Relaxed crystal structures

In3AlN4 (Cm), relaxed in r2SCAN+rVV10:
{"group": "Cm", "cell": {"a": 12.568, "b": 3.412, "c": 5.938, "beta": 117.85}, "sites": [["In", "2a", 0, 0, 0], ["In", "2a", 0.2423, 0, 0.9055], ["In", "2a", 0.4866, 0, 0.4898], ["Al", "2a", 0.744, 0, 0.4167], ["N", "2a", 0.1963, 0, 0.2228], ["N", "2a", 0.4324, 0, 0.0972], ["N", "2a", 0.6815, 0, 0.6554], ["N", "2a", 0.9155, 0, 0.5902]]}

NH4In4I5 (Cmm2), relaxed in r2SCAN+rVV10:
{"group": "Cmm2", "cell": {"a": 5.176, "b": 32.056, "c": 4.59}, "sites": [["N", "2a", 0, 0, 0.97], ["H", "4d", 0.163, 0, 0.1014], ["H", "4e", 0, 0.0259, 0.8385], ["I", "2b", 0, 0.5, 0.4864], ["In", "4e", 0, 0.5948, 0.0334], ["I", "4e", 0, 0.1069, 0.5273], ["In", "4e", 0, 0.2085, 0.5365], ["I", "4e", 0, 0.6949, 0.0351]]}

NH4In4I5 (P-4), relaxed in r2SCAN+rVV10:
{"group": "P-4", "cell": {"a": 9.365, "c": 4.218}, "sites": [["N", "1a", 0, 0, 0], ["H", "4h", 0.0309, 0.0847, 0.141], ["In", "4h", 0.4005, 0.2017, -0.0695], ["I", "4h", 0.1005, 0.3034, 0.4977], ["I", "1d", 0.5, 0.5, 0.5]]}

NH4In4Br5 (P-4), relaxed in r2SCAN+rVV10:
{"group": "P-4", "cell": {"a": 8.819, "c": 4.016}, "sites": [["N", "1a", 0, 0, 0], ["H", "4h", 0.0344, 0.0892, 0.1481], ["In", "4h", 0.4042, 0.2014, -0.1056], ["Br", "4h", 0.0991, 0.3005, 0.5005], ["Br", "1d", 0.5, 0.5, 0.5]]}

In8(BH4)I7 (F-43m), relaxed in r2SCAN+rVV10:
{"group": "F-43m", "cell": {"a": 13.716}, "sites": [["B", "4a", 0, 0, 0], ["H", "16e", 0.0519, 0.0519, 0.0519], ["I", "4b", 0.5, 0.5, 0.5], ["I", "24g", -0.0001, 0.25, 0.25], ["In", "24f", 0.2457, 0, 0], ["In", "4c", 0.25, 0.25, 0.25], ["In", "4d", 0.75, 0.75, 0.75]]}

Tl4In4(BH4)I7 (Pm), relaxed in r2SCAN+rVV10:
{"group": "Pm", "cell": {"a": 9.445, "b": 9.764, "c": 6.822, "beta": 110.14}, "sites": [["Tl", "1a", 0.926, 0, 0.705], ["Tl", "1a", 0.4161, 0, 0.6781], ["Tl", "1b", 0.9166, 0.5, 0.6768], ["Tl", "1b", 0.42, 0.5, 0.6779], ["I", "2c", 0.1981, 0.2513, 0.791], ["I", "2c", 0.695, 0.2501, 0.7872], ["In", "2c", 0.3166, 0.2417, 0.2711], ["In", "2c", 0.8281, 0.2455, 0.272], ["I", "1b", 0.0523, 0.5, 0.212], ["I", "1a", 0.5571, 0, 0.214], ["I", "1b", 0.5563, 0.5, 0.2176], ["B", "1a", 0.0697, 0, 0.2103], ["H", "1a", 0.1893, 0, 0.1741], ["H", "1a", 1.0945, 0, 0.3982], ["H", "2c", -0.002, 0.1032, 0.1286]]}

NH4In4Br5 (Cmm2), relaxed in r2SCAN+rVV10:
{"group": "Cmm2", "cell": {"a": 4.91, "b": 30.596, "c": 4.326}, "sites": [["N", "2a", 0, 0, 0.97], ["H", "4d", 0.1722, 0, 0.1091], ["H", "4e", 0, 0.027, 0.8302], ["Br", "2b", 0, 0.5, 0.4838], ["In", "4e", 0, 0.5959, 0.0573], ["Br", "4e", 0, 0.108, 0.5426], ["In", "4e", 0, 0.2075, 0.5574], ["Br", "4e", 0, 0.6937, 0.0585]]}

NH4In4I5 (P-4), relaxed in r2SCAN:
{"group": "P-4", "cell": {"a": 9.502, "c": 4.342}, "sites": [["N", "1a", 0, 0, 0], ["H", "4h", 0.0314, 0.083, 0.1368], ["In", "4h", 0.4028, 0.202, -0.1115], ["I", "4h", 0.1003, 0.3022, 0.4899], ["I", "1d", 0.5, 0.5, 0.5]]}

In4PH4I5 (P-4), relaxed in r2SCAN+rVV10:
{"group": "P-4", "cell": {"a": 9.542, "c": 4.308}, "sites": [["P", "1a", 0, 0, 0], ["H", "4h", 0.0387, 0.114, 0.1903], ["In", "4h", 0.4167, 0.1972, -0.1216], ["I", "4h", 0.0995, 0.3138, 0.5832], ["I", "1d", 0.5, 0.5, 0.5]]}

In4PH4I5 (P2), relaxed in r2SCAN+rVV10:
{"group": "P2", "cell": {"a": 9.428, "b": 4.323, "c": 9.656, "beta": 91.09}, "sites": [["P", "1a", 0, 0, 0], ["H", "2e", 0.1155, 0.1898, 0.0396], ["H", "2e", -0.0381, -0.1895, 0.1123], ["In", "2e", 0.201, -0.1371, 0.422], ["In", "2e", -0.4122, 0.1193, 0.1914], ["I", "2e", 0.3161, 0.5873, 0.106], ["I", "2e", -0.0941, 0.4145, 0.3106], ["I", "1d", 0.5, 0.429, 0.5]]}

NH4In4IBr4 (P-4), relaxed in r2SCAN+rVV10:
{"group": "P-4", "cell": {"a": 8.932, "c": 4.029}, "sites": [["N", "1a", 0, 0, 0], ["H", "4h", 0.0348, 0.0877, 0.1479], ["In", "4h", 0.3983, 0.1885, -0.0849], ["Br", "4h", 0.104, 0.2956, 0.4983], ["I", "1d", 0.5, 0.5, 0.5]]}

NH4In8(PH4)I10 (P-4), relaxed in r2SCAN+rVV10:
{"group": "P-4", "cell": {"a": 9.454, "c": 8.524}, "sites": [["P", "1a", 0, 0, 0], ["N", "1b", 0, 0, 0.5], ["H", "4h", 0.0403, 0.115, 0.0957], ["H", "4h", 0.0308, 0.0838, 0.5698], ["In", "4h", 0.407, 0.1995, -0.0478], ["In", "4h", 0.4097, 0.1997, 0.4528], ["I", "4h", 0.1044, 0.32, 0.2756], ["I", "4h", 0.099, 0.2975, 0.7622], ["I", "2f", 0.5, 0.5, 0.2464]]}

NH4In8(PH4)I10 (P1), relaxed in r2SCAN+rVV10:
{"group": "P1", "cell": {"a": 6.895, "b": 6.896, "c": 16.833, "alpha": 99.87, "beta": 92.67, "gamma": 85.8}, "sites": [["N", "1a", 0.159, 0.3092, 0.9713], ["H", "1a", 0.0129, 0.289, 0.9768], ["H", "1a", 0.1802, 0.4582, 0.9764], ["H", "1a", 0.2403, 0.2511, 0.015], ["H", "1a", 0.206, 0.2348, 0.9167], ["P", "1a", 0.7471, 0.7547, 0.0472], ["H", "1a", 0.7773, 0.9566, 0.0648], ["H", "1a", 0.5546, 0.73, 0.0646], ["H", "1a", 0.7707, 0.691, 0.9644], ["H", "1a", 0.8776, 0.6488, 0.0927], ["I", "1a", 0.6582, 0.2728, -0.0032], ["I", "1a", 0.2043, 0.823, -0.0029], ["In", "1a", 0.5906, 0.4732, 0.2113], ["In", "1a", 0.4062, 0.5242, 0.813], ["In", "1a", 0.1046, 0.0154, 0.2088], ["In", "1a", 0.866, 0.9805, 0.8136], ["In", "1a", 0.8735, 0.4059, 0.5922], ["In", "1a", 0.6058, 0.0943, 0.438], ["In", "1a", 0.3666, 0.9076, 0.5872], ["In", "1a", 0.1098, 0.5987, 0.4285], ["I", "1a", 0.6118, 0.5775, 0.4043], ["I", "1a", 0.3746, 0.4286, 0.618], ["I", "1a", 0.8958, 0.4756, 0.7876], ["I", "1a", 0.5766, 0.0101, 0.2408], ["I", "1a", 0.0991, 0.088, 0.4026], ["I", "1a", 0.8694, 0.9091, 0.6182], ["I", "1a", 0.3816, -0.0062, 0.7797], ["I", "1a", 1.1044, 0.5216, 0.2275]]}

NH4In8(PH4)I10 (Pm), relaxed in r2SCAN+rVV10:
{"group": "Pm", "cell": {"a": 4.785, "b": 4.95, "c": 32.889, "beta": 94.06}, "sites": [["N", "1a", 0.8698, 0, 0.9398], ["H", "2c", -0.005, 0.1696, 0.9382], ["H", "1a", 0.7847, 0, 0.9677], ["H", "1a", 0.7113, 0, 0.9173], ["P", "1b", 0.3941, 0.5, 0.0733], ["H", "1b", 0.4128, 0.5, 0.0309], ["H", "1b", 0.6513, 0.5, 0.0961], ["H", "2c", 0.2393, 0.2733, 0.0841], ["I", "1b", 0.3827, 0.5, 0.9444], ["I", "1a", -0.2045, 0, 0.0459], ["In", "1a", 0.6154, 0, 0.1627], ["I", "1b", 0.0903, 0.5, 0.1761], ["I", "1a", 0.6356, 0, 0.2587], ["In", "1b", 0.1447, 0.5, 0.2766], ["In", "1a", 0.1813, 0, 0.3537], ["I", "1b", 0.6898, 0.5, 0.369], ["I", "1a", 0.2289, 0, 0.4494], ["In", "1b", 0.7384, 0.5, 0.4681], ["In", "1a", 0.775, 0, 0.5451], ["I", "1b", 0.2827, 0.5, 0.5603], ["I", "1a", 0.8219, 0, 0.6408], ["In", "1b", 0.3297, 0.5, 0.6594], ["In", "1a", 0.3701, 0, 0.7373], ["I", "1b", 0.875, 0.5, 0.7507], ["I", "1a", 0.4081, 0, 0.8342], ["In", "1b", 0.9469, 0.5, 0.8502]]}

NH4In4IBr4 (Cm), relaxed in r2SCAN+rVV10:
{"group": "Cm", "cell": {"a": 31.024, "b": 4.905, "c": 4.424, "beta": 89.75}, "sites": [["N", "2a", 0.005, 0, 0.97], ["H", "4b", 0.0044, 0.1719, 0.1063], ["H", "2a", 0.0323, 0, 0.8384], ["H", "2a", 0.979, 0, 0.8283], ["Br", "2a", 0.5036, 0, 0.4836], ["In", "2a", 0.5973, 0, 0.107], ["Br", "2a", 0.113, 0, 0.5642], ["I", "2a", 0.6998, 0, 0.0719], ["In", "2a", 0.2154, 0, 0.572], ["In", "2a", 0.4093, 0, 0.0641], ["Br", "2a", 0.8983, 0, 0.5478], ["Br", "2a", 0.3133, 0, 0.0688], ["In", "2a", 0.801, 0, 0.5663]]}

NH4In4IBr4 (P21/m), relaxed in r2SCAN+rVV10:
{"group": "P2_1/m", "cell": {"a": 4.575, "b": 4.714, "c": 31.486, "beta": 97.15}, "sites": [["N", "2e", 0.2239, 0.75, 0.0548], ["H", "4f", 0.0937, 0.5722, 0.0566], ["H", "2e", 0.3024, 0.75, 0.0254], ["H", "2e", 0.398, 0.75, 0.0784], ["Br", "2e", 0.7121, 0.25, 0.051], ["In", "2e", 0.1501, 0.25, 0.148], ["Br", "2e", 0.7199, 0.75, 0.1657], ["I", "2e", 0.2862, 0.25, 0.2491], ["In", "2e", 0.8006, 0.75, 0.2667], ["In", "2e", 0.8723, 0.25, 0.3491], ["Br", "2e", 0.3845, 0.75, 0.3653], ["Br", "2e", 0.9515, 0.25, 0.4434], ["In", "2e", 0.4664, 0.75, 0.4596]]}
